Relaxed crystal structures

Li2NiCl4 (Cmmm), relaxed in r2SCAN+U:
{"group": "Cmmm", "cell": {"a": 7.241, "b": 10.204, "c": 3.544}, "sites": [["Li", "4e", 0.25, 0.25, 0], ["Ni", "2c", 0.5, 0, 0.5], ["Cl", "4g", 0.2709, 0, 0], ["Cl", "4j", 0, 0.263, 0.5]]}

Cs3NiCl5 (I4/mcm), relaxed in r2SCAN+U:
{"group": "I4/mcm", "cell": {"a": 9.177, "c": 14.898}, "sites": [["Cs", "4a", 0, 0, 0.25], ["Cs", "8h", 0.6659, 0.1659, 0], ["Ni", "4b", 0, 0.5, 0.25], ["Cl", "4c", 0, 0, 0], ["Cl", "16l", 0.1341, 0.6341, 0.1539]]}

Cs3NiCl5 (P63/mcm), relaxed in r2SCAN+U:
{"group": "P6_3/mcm", "cell": {"a": 9.832, "c": 6.79}, "sites": [["Cs", "6g", 0.593, 0, 0.25], ["Ni", "2b", 0, 0, 0], ["Cl", "6g", 0.1874, 0, 0.25], ["Cl", "4d", "1/3", "2/3", 0]]}

Cs3NiCl5 (C2/m), relaxed in r2SCAN+U:
{"group": "C2/m", "cell": {"a": 21.484, "b": 5.705, "c": 11.324, "beta": 117.06}, "sites": [["Cs", "4i", 0.3878, 0, 0.8376], ["Cs", "4i", 0.3189, 0, 0.4062], ["Cs", "4i", 0.0333, 0, 0.7263], ["Ni", "4e", 0.25, 0.25, 0], ["Cl", "4i", 0.351, 0, 0.1162], ["Cl", "4i", 0.1855, 0, 0.0713], ["Cl", "4i", 0.2162, 0, 0.8075], ["Cl", "4i", 0.1497, 0, 0.393], ["Cl", "2a", 0, 0, 0], ["Cl", "2d", 0, 0.5, 0.5]]}

Fr7Ni2Cl11 (C2/m), relaxed in r2SCAN+U:
{"group": "C2/m", "cell": {"a": 22.082, "b": 5.71, "c": 11.881, "beta": 97.69}, "sites": [["Fr", "4i", 0.1912, 0, 0.6353], ["Fr", "4i", 0.4353, 0, 0.1315], ["Fr", "4i", 0.1166, 0, 0.2381], ["Fr", "2d", 0, 0.5, 0.5], ["Ni", "4e", 0.25, 0.25, 0], ["Cl", "4i", 0.312, 0, 0.8968], ["Cl", "4i", 0.2753, 0, 0.1654], ["Cl", "4i", 0.1659, 0, 0.9415], ["Cl", "4i", 0.3449, 0, 0.5608], ["Cl", "4i", 0.0335, 0, 0.6769], ["Cl", "2a", 0, 0, 0]]}

Fr3NiCl5 (Cmcm), relaxed in r2SCAN+U:
{"group": "Cmcm", "cell": {"a": 7.18, "b": 31.25, "c": 5.778}, "sites": [["Fr", "4c", 0, 0.5714, 0.25], ["Fr", "4c", 0, 0.8636, 0.25], ["Fr", "4c", 0, 0.7187, 0.25], ["Ni", "4a", 0, 0, 0], ["Cl", "4c", 0, 0.0626, 0.25], ["Cl", "8g", 0.2318, 0.9697, 0.25], ["Cl", "4c", 0, 0.3523, 0.25], ["Cl", "4c", 0, 0.2065, 0.25]]}

Fr3NiCl5 (P21/m), relaxed in r2SCAN+U:
{"group": "P2_1/m", "cell": {"a": 7.252, "b": 5.918, "c": 14.051, "beta": 88.74}, "sites": [["Fr", "2e", 0.4881, 0.25, 0.1573], ["Fr", "2e", 0.6734, 0.25, 0.449], ["Fr", "2e", 0.9696, 0.25, 0.6996], ["Ni", "2a", 0, 0, 0], ["Cl", "2e", -0.0071, 0.25, 0.1388], ["Cl", "2e", 0.2268, 0.25, 0.9326], ["Cl", "2e", 0.7704, 0.25, 0.9354], ["Cl", "2e", 0.1659, 0.25, 0.4281], ["Cl", "2e", 0.4656, 0.25, 0.6815]]}

Cs3NiCl5 (P21/m), relaxed in r2SCAN+U:
{"group": "P2_1/m", "cell": {"a": 7.111, "b": 5.86, "c": 13.775, "beta": 88.74}, "sites": [["Cs", "2e", 0.4876, 0.25, 0.1577], ["Cs", "2e", 0.6723, 0.25, 0.4496], ["Cs", "2e", 0.969, 0.25, 0.6987], ["Ni", "2a", 0, 0, 0], ["Cl", "2e", 0.9923, 0.25, 0.1423], ["Cl", "2e", 0.2317, 0.25, 0.9312], ["Cl", "2e", 0.7655, 0.25, 0.9337], ["Cl", "2e", 0.165, 0.25, 0.4281], ["Cl", "2e", 0.4644, 0.25, 0.6806]]}
